Relaxed structures: amorphous SiO2/HfO2 with an oxide layer of 50% Nb and 50% Te

Each slab has the added oxide between SiO2 below and HfO2 above. Learned potentials melted, quenched and relaxed it. DFT then relaxed only its middle, for up to 12 steps.

A slab (Hf24Nb4O114Si24Te4), relaxed in r2SCAN:
170
Lattice="10.5 0 0 0 10.5 0 0 0 30" pbc="T T F"
O 10.183 8.895 5.292
O 0.717 1.18 5.516
O 10.373 3.712 5.641
O 9.416 6.224 5.564
O 7.665 4.291 5.913
O 4.187 0.811 6.01
Si 0.645 10.102 5.987
O 5.076 3.48 6.055
Si 9.2 7.764 6.058
O 7.568 8.087 6.112
O 2.205 9.547 6.143
O 2.51 2.918 6.192
Si 9.216 4.729 6.217
Si 0.905 2.618 6.318
O 4.89 8.663 6.465
Si 3.995 2.358 6.584
O 5.842 6.102 6.623
Si 6.223 4.49 6.661
Si 3.746 9.859 6.684
Si 6.169 7.696 6.921
O 10.27 10.38 7.321
O 9.73 7.758 7.593
O 9.373 4.705 7.847
O 0.59 2.769 7.938
O 4.166 2.169 8.204
O 6.368 3.982 8.189
Si 9.988 9.17 8.335
O 3.679 10.112 8.304
O 6.127 0.39 8.486
O 6.428 7.874 8.544
Si 10.389 3.931 8.86
O 3.908 4.876 8.887
Si 4.596 0.791 8.967
O 0.977 9.071 8.955
O 8.571 9.499 9.012
O 1.119 4.947 9.21
Si 5.408 4.451 9.409
Si 7.445 0.098 9.493
O 8.444 1.376 9.649
Si 2.592 4.961 9.865
O 6.061 5.735 10.105
Si 6.202 7.333 10.05
O 9.944 3.273 10.254
O 0.584 0.737 10.377
O 4.133 1.1 10.486
O 4.818 8.004 10.549
Si 1.07 9.638 10.502
Si 9.742 1.656 10.57
O 5.353 3.351 10.599
O 2.674 6.403 10.599
O 2.762 3.584 10.762
O 6.77 10.292 10.928
O 7.49 7.574 11.03
Si 4.026 2.594 11.148
O 2.49 9.095 11.054
Si 3.377 7.732 11.224
O 10.429 9.07 11.496
O 9.332 1.82 12.127
O 8.447 5.144 12.161
Si 6.793 10.285 12.58
O 3.852 2.401 12.741
Nb 9.529 3.631 12.751
O 0.823 3.942 12.825
Te 7.689 6.767 12.831
O 3.579 7.366 12.775
Si 9.735 9.05 12.964
O 8.288 9.735 12.955
O 6.674 1.325 13.112
O 9.427 7.443 13.206
O 5.68 9.374 13.278
O 1.298 1.447 13.674
Nb 2.371 3.066 13.753
O 3.033 4.908 13.812
O 5.461 5.839 13.921
Si 3.883 6.264 13.909
O 0.167 9.626 14.119
O 9.157 3.604 14.464
O 6.11 3.378 14.631
Si 1.305 0.152 14.698
Si 6.406 1.745 14.676
O 2.742 9.96 14.659
O 7.87 5.771 15.044
Hf 4.646 9.528 15.152
O 5.161 0.919 15.257
O 3.572 7.049 15.298
O 7.72 1.488 15.548
O 2.58 2.739 15.523
Te 6.224 4.983 15.618
O 0.542 5.814 15.575
O 6.486 8.662 15.873
O 0.815 0.696 16.205
Hf 9.53 4.832 16.22
Hf 2.043 6.666 16.546
O 10.316 3.013 16.735
O 1.149 8.324 16.838
O 7.561 4.121 16.924
O 8.925 9.817 16.923
Hf 9.004 1.372 17.009
O 4.088 9.25 17.037
Te 7.853 8.282 17.076
Nb 1.702 2.372 17.341
O 2.25 4.551 17.274
O 9.427 5.633 18.102
O 3.565 2.649 18.178
O 2.316 0.747 18.347
Hf 0.729 9.596 18.276
Te 3.814 4.626 18.449
O 3.011 6.564 18.41
O 5.864 0.617 18.47
O 10.12 0.767 18.63
O 8.131 2.332 18.587
O 6.554 5.983 18.58
Hf 4.165 10.13 18.72
O 7.097 8.627 18.758
Nb 7.661 4.449 18.904
O 1.044 2.951 19.026
O 10.054 8.261 19.197
O 2.237 9.089 19.5
O 6.166 3.608 19.679
Hf 9.893 6.513 19.944
Hf 6.424 1.657 19.99
O 4.696 8.671 20.007
O 9.132 4.064 20.104
O 3.125 4.177 20.129
Hf 6.266 7.329 20.123
Hf 9.794 2.106 20.158
Hf 2.699 2.192 20.209
Hf 2.958 7.416 20.27
O 4.434 1.097 20.583
O 1.214 6.302 20.675
O 4.635 6.251 20.685
O 8.018 6.323 20.672
O 8.157 0.989 20.753
O 1.059 1.178 20.799
O 6.348 7.467 22.349
O 2.846 2.221 22.353
O 6.345 2.218 22.353
O 9.851 2.223 22.355
O 2.844 7.47 22.351
O 9.856 7.473 22.352
O 2.842 4.943 22.55
O 6.345 4.941 22.546
O 9.846 4.944 22.546
O 6.346 10.191 22.547
O 2.847 10.194 22.552
O 9.848 10.193 22.551
Hf 1.097 0.808 22.839
Hf 4.595 0.807 22.838
Hf 8.095 0.805 22.838
Hf 1.095 6.06 22.835
Hf 4.593 6.055 22.831
Hf 8.094 6.056 22.834
Hf 2.842 3.47 23.938
Hf 6.342 3.469 23.938
Hf 9.845 3.472 23.938
Hf 2.846 8.719 23.938
Hf 6.346 8.717 23.936
Hf 9.848 8.721 23.94
O 1.095 2.179 24.311
O 4.594 2.174 24.311
O 8.091 2.174 24.309
O 1.095 7.427 24.312
O 4.597 7.422 24.305
O 8.096 7.424 24.305
O 1.091 4.621 24.365
O 4.594 4.615 24.359
O 8.094 4.616 24.361
O 1.098 9.869 24.368
O 4.598 9.864 24.363
O 8.094 9.865 24.364

A slab (Hf24Nb4O114Si24Te4), relaxed in r2SCAN:
170
Lattice="10.5 0 0 0 10.5 0 0 0 30" pbc="T T F"
O 1.71 0.561 5.253
O 2.025 3.406 5.38
O 2.77 6.049 5.642
O 9.518 6.581 5.632
O 8.828 3.955 5.691
O 10.242 9.147 5.726
O 4.935 7.755 5.755
O 2.35 8.626 5.76
Si 1.447 2 5.973
O 10.325 1.927 6.096
Si 1.227 9.735 6.096
O 7.623 1.511 6.201
Si 3.375 7.465 6.211
O 7.717 8.217 6.307
Si 2.111 4.739 6.356
Si 9.323 7.994 6.415
Si 8.882 2.516 6.468
Si 9.522 5.212 6.475
Si 6.15 8.318 6.727
O 5.924 9.937 6.819
O 0.576 4.932 6.854
Si 6.875 0.625 7.367
O 2.175 1.933 7.431
O 3.033 4.495 7.652
O 1.116 10.161 7.685
O 8.635 5.38 7.842
O 3.365 7.484 7.836
O 9.944 7.774 7.921
O 8.842 2.826 8.066
O 5.944 7.46 8.107
O 8.086 10.448 8.212
O 5.98 1.523 8.359
Si 1.67 0.915 8.583
Si 8.258 4.146 8.818
Si 4.543 7.228 8.925
O 6.67 3.954 9.041
Si 3.386 4.402 9.226
O 2.859 0.219 9.433
Si 5.816 2.679 9.483
O 4.283 3.09 9.528
Si 10.132 7.936 9.505
O 4.23 5.758 9.556
O 0.825 1.794 9.657
Si 8.307 10.309 9.821
O 1.189 7.798 9.979
O 9.604 9.381 10.001
O 2.081 4.083 10.144
O 4.683 8.249 10.179
O 8.746 3.842 10.343
O 9.268 6.854 10.381
O 6.945 9.661 10.397
O 8.689 1.153 10.625
Si 1.522 2.716 10.847
O 6.483 2.362 10.937
Si 3.03 0.243 11.044
Si 5.552 9.27 11.106
Si 8.09 2.557 11.156
O 4.598 0.05 11.354
Si 1.626 8.028 11.542
O 2.585 1.707 11.562
O 2.12 9.569 11.74
O 0.506 3.096 12.011
Si 9.405 6.793 12.009
O 2.797 7.021 12.019
O 0.226 7.725 12.376
O 9.684 5.3 12.47
O 5.886 8.727 12.58
O 8.529 2.87 12.684
O 8.085 7.331 12.76
Si 9.884 3.785 12.922
O 3.51 4.394 12.87
O 5.623 6.239 13.143
Si 6.603 7.541 13.427
Te 3.705 6.041 13.487
O 10.237 3.718 14.482
O 6.713 7.914 14.973
O 10.022 6.295 15.098
O 6.987 2.267 15.334
Te 0.055 8.084 15.288
O 3.03 9.35 15.51
Te 8.598 1.339 15.583
Te 2.881 0.677 15.883
O 9.037 8.805 16.049
Nb 9.915 4.622 16.221
O 9.32 2.665 16.642
O 3.781 6.242 16.603
O 1.219 7.811 16.721
Hf 7.062 8.607 16.847
O 7.692 0.327 16.98
O 1.369 0.514 16.959
O 4.467 0.857 16.982
O 4.63 3.757 17.022
O 8.359 5.321 16.957
Nb 3.231 7.938 17.03
O 5.013 8.472 16.994
Hf 6.007 2.467 17.109
O 0.911 5.056 17.109
O 7.651 7.454 18.305
O 7.01 3.676 18.393
Hf 4.24 5.152 18.378
O 2.93 9.262 18.579
O 2.504 4.144 18.824
O 9.808 4.179 18.825
O 2.736 6.7 18.759
O 6.366 9.498 18.765
O 9.752 9.461 18.788
O 6.174 1.449 18.894
O 9.785 1.403 18.942
Nb 7.993 5.456 18.907
O 9.888 6.548 18.936
O 2.798 1.299 19.035
O 6.056 5.936 19.028
Hf 0.981 0.179 19.076
Hf 4.537 0.139 19.178
Hf 8.106 0.123 19.238
Nb 0.932 5.29 19.23
O 4.6 3.863 20.076
Hf 6.315 7.842 20.216
Hf 9.765 8.062 20.286
Hf 2.811 2.771 20.362
Hf 9.728 2.817 20.365
Hf 6.349 2.919 20.361
Hf 2.888 7.99 20.373
O 1.109 9.155 20.452
O 4.593 9.177 20.529
O 8.014 4.108 20.573
O 8.028 9.182 20.639
O 0.961 3.988 20.669
O 1.114 6.598 20.75
O 8.03 6.652 20.72
O 1.005 1.448 20.783
O 4.557 1.431 20.834
O 7.999 1.488 20.783
O 4.508 6.722 20.825
O 9.778 2.577 22.45
O 9.783 7.823 22.446
O 2.784 2.573 22.456
O 6.284 2.58 22.461
O 2.793 7.821 22.451
O 6.299 7.828 22.455
O 2.791 0.046 22.643
O 9.786 0.049 22.64
O 9.788 5.294 22.647
O 6.289 0.05 22.65
O 2.789 5.294 22.651
O 6.288 5.301 22.658
Hf 1.037 1.161 22.929
Hf 4.539 1.164 22.941
Hf 8.037 1.168 22.935
Hf 1.038 6.407 22.933
Hf 4.539 6.412 22.94
Hf 8.041 6.416 22.937
Hf 2.785 3.823 24.043
Hf 6.286 3.83 24.047
Hf 9.784 3.824 24.039
Hf 2.79 9.075 24.034
Hf 6.294 9.078 24.04
Hf 9.789 9.077 24.029
O 1.03 2.527 24.404
O 4.532 2.53 24.417
O 8.037 2.535 24.413
O 1.039 7.78 24.399
O 4.544 7.781 24.41
O 8.049 7.784 24.412
O 1.036 4.971 24.467
O 4.533 4.973 24.471
O 8.038 4.978 24.468
O 1.04 10.221 24.454
O 4.539 10.221 24.463
O 8.042 10.228 24.461

A slab (Hf24Nb4O114Si24Te4), relaxed in r2SCAN:
170
Lattice="10.5 0 0 0 10.5 0 0 0 30" pbc="T T F"
O 8.546 9.016 5.157
O 9.991 1.163 5.354
O 8.214 6.169 5.387
O 1.482 3.083 5.782
O 9.409 3.753 5.8
Si 7.879 7.685 5.921
Si 9.007 10.452 5.909
O 6.736 4.058 5.983
O 7.59 0.715 6.125
Si 10.462 2.546 6.143
O 2.165 5.665 6.066
O 6.249 7.796 6.076
Si 8.198 4.75 6.23
O 4.088 3.887 6.403
O 3.49 7.952 6.369
Si 2.477 4.132 6.55
O 5.176 10.099 6.592
Si 4.969 8.501 6.814
Si 5.566 3.624 7.031
Si 2.273 7.023 6.964
O 0.841 7.789 7.013
Si 6.334 0.602 7.144
O 9.816 9.944 7.234
O 5.664 2.043 7.344
O 8.616 7.689 7.358
O 10.492 2.224 7.726
Si 10.016 8.405 7.735
O 8.33 4.993 7.846
O 2.137 4.033 8.135
O 5.89 4.426 8.43
O 4.992 8.235 8.403
O 6.987 0.029 8.509
O 2.608 6.528 8.489
Si 1.185 2.726 8.775
O 2.117 1.416 9.085
Si 7.31 4.896 9.111
O 10.222 8.303 9.302
O 3.307 9.562 9.687
O 7.06 6.275 9.919
Si 4.675 8.708 9.894
Si 2.086 6.225 9.985
Si 6.662 0.451 10.075
O 7.773 3.743 10.149
O 0.604 5.551 10.118
Si 2.366 0.27 10.221
O 0.463 3.075 10.195
O 5.933 1.914 10.335
O 5.729 9.736 10.584
O 3.157 5.213 10.69
Si 0.487 8.547 10.689
O 0.982 10.092 10.734
O 4.768 7.323 10.761
O 1.823 7.609 10.812
O 8.014 0.512 11.004
Si 6.534 3.249 11.1
Si 5.961 6.263 11.127
Si 0.312 4.36 11.192
O 5.641 4.627 11.307
O 3.143 0.916 11.454
O 9.911 8.177 11.83
Si 3.164 4.578 12.193
O 1.548 4.29 12.316
O 9.657 4.672 12.274
O 6.611 6.773 12.505
O 7.051 2.743 12.556
O 3.809 3.13 12.554
Te 8.085 1.14 12.861
Si 3.374 1.602 12.876
O 9.713 1.848 12.954
O 3.68 5.644 13.276
O 4.619 0.86 13.636
O 5.284 8.8 13.595
Hf 9.475 8.015 13.692
O 2.02 1.435 13.761
Si 6.199 7.492 13.912
Te 0.081 4.491 14.229
O 10.428 9.629 14.182
O 10.015 6.301 14.442
O 7.642 8.088 14.418
Si 4.518 9.944 14.445
O 2.95 9.549 14.633
O 5.508 6.451 14.929
Nb 1.259 0.18 15.035
O 1.788 5.274 15.041
Nb 3.642 5.696 15.248
O 9.241 4.136 15.738
O 0.091 1.261 15.943
O 4.982 9.946 16
O 3.953 3.999 16.1
O 3.378 7.196 16.331
O 2.695 1.136 16.418
O 1.316 9.159 16.424
O 7.977 1.422 16.756
O 9.175 8.369 16.858
Hf 3.346 9.141 16.928
Hf 9.543 2.637 16.972
Te 8.59 6.544 16.975
Nb 2.904 2.797 17.258
O 1.083 3.406 17.282
Hf 8.028 10.102 17.455
O 10.355 6.261 17.576
O 6.588 8.688 17.768
Hf 0.548 8.583 18.233
O 9.785 10.258 18.456
O 3.025 4.448 18.603
O 7.959 6.543 18.747
O 2.018 9.867 18.666
O 3.565 1.939 18.818
O 9.176 3.407 18.798
Hf 1.087 5.061 18.846
O 4.117 8.649 18.76
O 1.834 7.01 18.951
O 7.449 10.425 19.327
Nb 5.992 8.793 19.547
Te 6.786 3.701 19.763
O 1.111 3.326 19.946
O 10.039 8.334 20.116
Hf 3.186 10.376 20.249
O 5.34 7.138 20.271
O 5.147 10.261 20.346
Hf 3.144 3.315 20.429
O 10.228 5.383 20.426
Hf 3.351 7.005 20.384
O 5.111 3.746 20.503
Hf 9.07 10.141 20.456
Hf 8.834 6.749 20.581
O 7.576 2.304 20.742
Hf 9.779 3.152 20.721
O 10.089 1.259 20.861
O 7.553 5.036 20.968
O 2.504 5.245 20.994
O 7.568 8.521 20.995
O 2.489 1.52 21.116
O 2.478 8.649 21.071
O 3.532 3.354 22.677
O 8.782 3.355 22.683
O 3.534 6.852 22.675
O 8.785 6.851 22.682
O 3.533 10.35 22.675
O 8.786 10.352 22.683
O 1.004 3.357 22.872
O 6.257 3.358 22.875
O 1.007 6.856 22.873
O 6.258 6.858 22.876
O 1.006 10.357 22.874
O 6.258 10.359 22.874
Hf 2.12 1.608 23.159
Hf 7.372 1.608 23.166
Hf 2.121 5.106 23.16
Hf 7.372 5.107 23.168
Hf 2.122 8.606 23.16
Hf 7.373 8.608 23.167
Hf 4.785 3.356 24.261
Hf 10.037 3.356 24.266
Hf 4.785 6.856 24.261
Hf 10.037 6.856 24.266
Hf 4.785 10.356 24.26
Hf 10.037 10.356 24.267
O 3.49 1.605 24.63
O 8.742 1.608 24.639
O 3.492 5.108 24.631
O 8.743 5.108 24.642
O 3.492 8.604 24.633
O 8.744 8.604 24.64
O 0.683 1.607 24.688
O 5.931 1.607 24.688
O 0.685 5.106 24.686
O 5.932 5.106 24.689
O 0.684 8.608 24.686
O 5.932 8.609 24.688

A slab (Hf24Nb4O114Si24Te4), relaxed in r2SCAN:
170
Lattice="10.5 0 0 0 10.5 0 0 0 30" pbc="T T F"
O 1.194 2.421 5.206
O 9.444 0.815 5.566
O 3.773 2.955 5.631
O 1.853 4.984 5.589
O 1.628 7.661 5.684
O 5.391 8.342 5.84
Si 2.246 3.444 5.924
O 3.962 6.274 5.91
O 7.312 9.922 5.865
O 5.031 0.62 5.98
Si 0.433 1.247 6.028
O 1.341 10.381 5.985
O 9.752 8.802 6.154
Si 2.404 6.354 6.279
O 6.418 5.698 6.411
Si 0.856 8.887 6.422
Si 8.786 10.09 6.417
Si 4.861 2.137 6.538
Si 5.823 9.786 6.453
O 6.269 3.005 6.55
Si 5.295 6.881 6.553
Si 6.443 4.4 7.403
O 0.125 1.775 7.531
O 2.088 3.343 7.523
O 2.34 6.485 7.908
O 1.108 8.76 8.02
O 8.699 10.322 8.033
O 4.353 1.982 8.089
O 5.719 9.681 8.082
O 5.27 7.155 8.155
O 5.158 4.375 8.399
O 7.704 4.504 8.434
Si 0.986 2.712 8.511
Si 1.553 7.498 8.921
Si 5.941 8.342 9.011
Si 4.562 3.105 9.209
O 0.121 3.906 9.158
O 7.51 8.339 9.39
O 0.365 6.606 9.541
Si 8.294 9.782 9.499
O 1.508 1.669 9.639
O 3.191 3.67 9.813
O 7.314 0.394 10.126
Si 7.809 4.463 10.088
O 2.431 8.065 10.142
Si 0.131 5.149 10.196
O 4.962 8.569 10.273
O 5.482 2.404 10.364
O 8.036 2.892 10.372
O 9.557 9.527 10.502
O 9.093 5.235 10.7
Si 6.94 1.799 10.8
O 6.497 5.02 10.92
Si 3.549 8.911 10.977
O 3.069 10.482 10.977
Si 1.957 1.156 11.099
Si 2.695 3.965 11.318
O 1.306 4.812 11.288
O 0.631 0.613 11.876
O 3.923 4.818 11.909
O 2.475 2.467 11.952
Si 10.156 9.834 11.962
Si 5.492 5.157 12.198
O 7.13 1.711 12.408
O 5.91 9.718 12.371
O 3.537 8.404 12.515
O 5.496 6.656 12.774
O 0.443 8.691 12.874
O 8.975 9.91 13.157
O 5.873 4.141 13.419
Te 6.515 0.344 13.597
Si 4.399 7.549 13.578
O 4.837 1.443 13.782
Si 9.925 8.93 14.162
O 3.15 4.028 14.487
O 3.369 6.695 14.488
Nb 4.752 3.136 14.581
O 5.287 8.381 14.702
O 9.322 7.545 14.751
O 0.541 5.092 14.976
O 10.395 9.843 15.404
Te 2.127 0.72 15.499
Nb 2.197 5.492 15.487
O 3.056 9.676 15.846
O 3.443 1.958 16.115
O 5.71 3.203 16.168
O 5.474 0.263 16.34
Te 9.896 6.648 16.396
O 1.187 7.173 16.353
Nb 4.984 8.986 16.457
O 2.516 4.714 17.143
O 1.214 0.816 17.156
O 8.481 1.005 17.447
Hf 9.856 10.173 17.377
Hf 4.976 1.869 17.497
O 3.86 7.862 17.535
O 9.323 8.159 17.479
O 6.457 8.392 17.452
O 3.528 2.49 18.825
O 5.691 0.41 18.868
O 0.646 5.86 18.894
O 8.533 6.015 18.948
Te 2.553 8.09 18.909
O 3.29 10.003 18.942
O 6.154 2.973 19.006
O 0.915 2.795 19.14
Hf 2.125 4.506 19.145
Hf 7.459 7.818 19.132
O 0.456 10.102 19.111
O 8.622 3.059 19.179
O 6.115 6.073 19.203
Hf 7.609 1.19 19.285
O 3.177 6.27 19.301
O 8.297 9.74 19.264
Hf 2.018 1.064 19.412
Nb 7.508 4.57 19.665
O 3.714 8.199 20.529
Hf 4.836 10.005 20.527
Hf 4.793 2.729 20.638
O 3.707 4.416 20.647
Hf 4.726 6.284 20.611
Hf 10.195 6.301 20.58
Hf 10.099 2.849 20.678
O 8.862 7.849 20.705
Hf 9.852 9.651 20.726
O 8.974 1.105 20.804
O 6.182 8.221 20.783
O 3.598 1.087 20.918
O 8.847 4.641 21.045
O 0.963 1.138 21.128
O 6.25 1.126 21.124
O 6.215 4.498 21.129
O 0.959 4.561 21.087
O 0.847 8.05 21.054
O 5.056 2.834 22.745
O 10.307 2.835 22.743
O 5.055 6.337 22.744
O 10.305 6.337 22.742
O 5.055 9.834 22.742
O 10.306 9.837 22.742
O 2.334 2.828 22.94
O 7.584 2.829 22.94
O 2.334 6.327 22.939
O 7.584 6.327 22.941
O 2.334 9.828 22.939
O 7.584 9.828 22.939
Hf 1.221 1.078 23.228
Hf 6.471 1.077 23.227
Hf 1.221 4.578 23.227
Hf 6.471 4.58 23.229
Hf 1.222 8.078 23.226
Hf 6.471 8.078 23.228
Hf 3.807 2.827 24.329
Hf 9.058 2.829 24.329
Hf 3.806 6.327 24.328
Hf 9.058 6.328 24.327
Hf 3.807 9.826 24.327
Hf 9.057 9.828 24.328
O 5.103 1.08 24.7
O 10.353 1.083 24.701
O 5.102 4.582 24.7
O 10.353 4.583 24.698
O 5.102 8.083 24.701
O 10.353 8.083 24.698
O 2.662 1.077 24.753
O 7.912 1.078 24.752
O 2.661 4.577 24.754
O 7.912 4.578 24.756
O 2.662 8.077 24.752
O 7.912 8.078 24.753

A slab (Hf24Nb4O114Si24Te4), relaxed in r2SCAN:
170
Lattice="10.5 0 0 0 10.5 0 0 0 30" pbc="T T F"
O 4.05 3.231 5.256
O 6.595 4.036 5.329
O 1.349 4.02 5.509
O 7.47 6.649 5.519
O 6.12 1.372 5.666
O 3.249 5.728 5.739
O 5.039 7.69 5.674
Si 5.555 2.891 5.841
O 9.084 4.483 5.928
O 6.96 9.418 5.876
Si 2.902 4.169 5.989
Si 7.578 5.099 6.093
Si 6.583 7.89 6.156
O 8.576 0.774 6.348
Si 0.034 3.964 6.493
Si 3.808 7.034 6.503
Si 7.029 0.372 6.602
O 2.605 8.134 6.613
O 0.534 10.145 6.845
O 0.008 2.388 6.881
Si 9.966 0.881 7.158
O 5.448 2.96 7.447
Si 1.488 8.949 7.499
O 2.979 3.756 7.58
O 6.995 5.216 7.628
O 0.316 5.029 7.685
O 6.71 7.757 7.78
O 4.504 6.445 7.877
O 0.514 7.755 8.055
O 6.599 0.377 8.226
Si 6.077 6.374 8.347
Si 4.164 3.02 8.404
O 2.411 9.719 8.584
O 9.461 0.794 8.687
Si 0.559 6.25 8.696
O 3.743 1.508 8.813
Si 7.88 0.488 9.321
O 2.027 6.017 9.349
Si 2.714 0.513 9.55
O 5.042 3.506 9.766
O 9.94 6.119 9.843
O 6.123 6.396 9.953
O 1.414 1.312 10.159
O 7.231 1.692 10.166
O 8.057 9.678 10.274
Si 6.281 2.9 10.691
Si 2.43 6.547 10.817
O 2.471 8.151 10.792
O 3.611 10.489 10.787
O 7.479 3.928 11.109
O 3.873 5.987 11.267
Si 5.316 6.762 11.305
Si 10.095 6.365 11.439
Si 0.438 1.328 11.495
O 4.955 8.337 11.504
O 10.173 10.418 11.514
O 9.918 2.615 11.596
Si 3.526 9.095 11.571
Si 8.947 9.367 11.627
O 9.553 7.854 11.687
O 1.2 6.171 11.822
O 5.573 2.386 12.057
Si 8.747 3.694 12.13
O 9.402 5.182 12.262
O 6.274 6.325 12.538
O 1.417 1.277 12.803
O 3.401 3.656 12.806
O 2.862 9.422 13.008
O 8.143 9.589 12.988
Si 4.55 2.581 13.263
Si 2.493 0.378 13.624
O 8.203 3.313 13.592
O 3.883 1.187 13.677
Te 2.359 4.679 14.049
O 3.475 6.088 14.311
O 5.729 8.623 14.255
Te 6.268 6.811 14.414
O 5.303 3.143 14.606
O 7.07 0.89 14.655
O 7.988 7.411 14.701
Nb 7.413 9.612 14.817
O 1.971 0.118 15.131
Hf 7.306 2.78 15.305
O 2.831 3.588 15.517
O 9.222 10.044 15.822
O 8.996 3.068 16.401
O 6.331 4.429 16.411
Nb 4.534 3.395 16.589
O 6.83 9.331 16.61
Nb 2.552 0.13 16.935
O 3.636 1.613 16.907
O 6.207 1.977 16.89
Te 3.618 7.088 16.946
O 3.721 9.162 16.986
Te 9.933 4.46 17.219
O 3.992 5.146 17.24
O 5.443 7.154 17.478
O 0.961 9.087 17.477
Nb 9.784 10.204 17.525
O 0.812 1.091 17.581
O 8.539 5.581 17.643
Hf 6.448 5.224 18.333
O 5.066 3.41 18.523
Hf 6.572 8.706 18.461
O 8.62 0.995 18.597
O 8.728 8.947 18.565
O 2.933 7.191 18.755
Hf 6.511 1.903 18.873
O 10.252 3.691 18.922
O 2.454 3.283 19.048
O 2.783 0.079 19.066
O 7.503 3.678 19.158
O 5.993 10.487 19.184
O 7.197 6.927 19.261
Hf 1.432 8.576 19.418
Hf 1.35 1.748 19.529
O 0.272 10.162 19.833
O 0.156 7.196 19.867
O 5.152 5.37 20.035
O 5.08 8.54 20.144
O 5.093 1.873 20.444
Hf 3.853 3.595 20.36
Hf 8.807 7.153 20.445
Hf 8.994 0.194 20.522
Hf 8.973 3.452 20.527
Hf 4.255 10.495 20.49
Hf 4.005 6.89 20.595
O 10.307 1.916 20.799
O 7.774 1.805 20.976
O 2.672 8.728 21.02
O 2.679 1.72 21.076
O 2.781 5.291 21.071
O 8.34 5.307 21.058
O 8.041 8.927 21.055
O 3.908 0.06 22.673
O 9.156 0.061 22.667
O 3.905 3.556 22.674
O 9.154 3.558 22.669
O 3.902 7.055 22.668
O 9.152 7.056 22.662
O 1.377 0.06 22.867
O 6.624 0.056 22.864
O 1.375 3.557 22.868
O 6.624 3.555 22.867
O 1.371 7.058 22.857
O 6.622 7.056 22.856
Hf 7.738 5.307 23.146
Hf 2.488 8.806 23.149
Hf 7.738 8.806 23.144
Hf 2.491 1.809 23.158
Hf 7.74 1.806 23.151
Hf 2.488 5.309 23.152
Hf 10.399 7.057 24.249
Hf 5.153 0.054 24.258
Hf 10.402 0.056 24.255
Hf 5.152 3.555 24.259
Hf 10.4 3.557 24.257
Hf 5.152 7.054 24.252
O 3.854 1.81 24.638
O 9.103 1.809 24.629
O 3.853 5.31 24.629
O 9.101 5.312 24.625
O 3.855 8.805 24.624
O 9.104 8.808 24.619
O 1.045 1.808 24.681
O 6.297 1.804 24.678
O 1.044 5.31 24.675
O 6.296 5.308 24.673
O 1.046 8.804 24.674
O 6.298 8.802 24.674
